Relaxed crystal structures

LiSiB (P63mc), relaxed in HSE06:
{"group": "P6_3mc", "cell": {"a": 3.505, "c": 5.766}, "sites": [["Li", "2a", 0, 0, 0.17], ["B", "2b", "1/3", "2/3", 0.0285], ["Si", "2b", "1/3", "2/3", 0.4114]]}
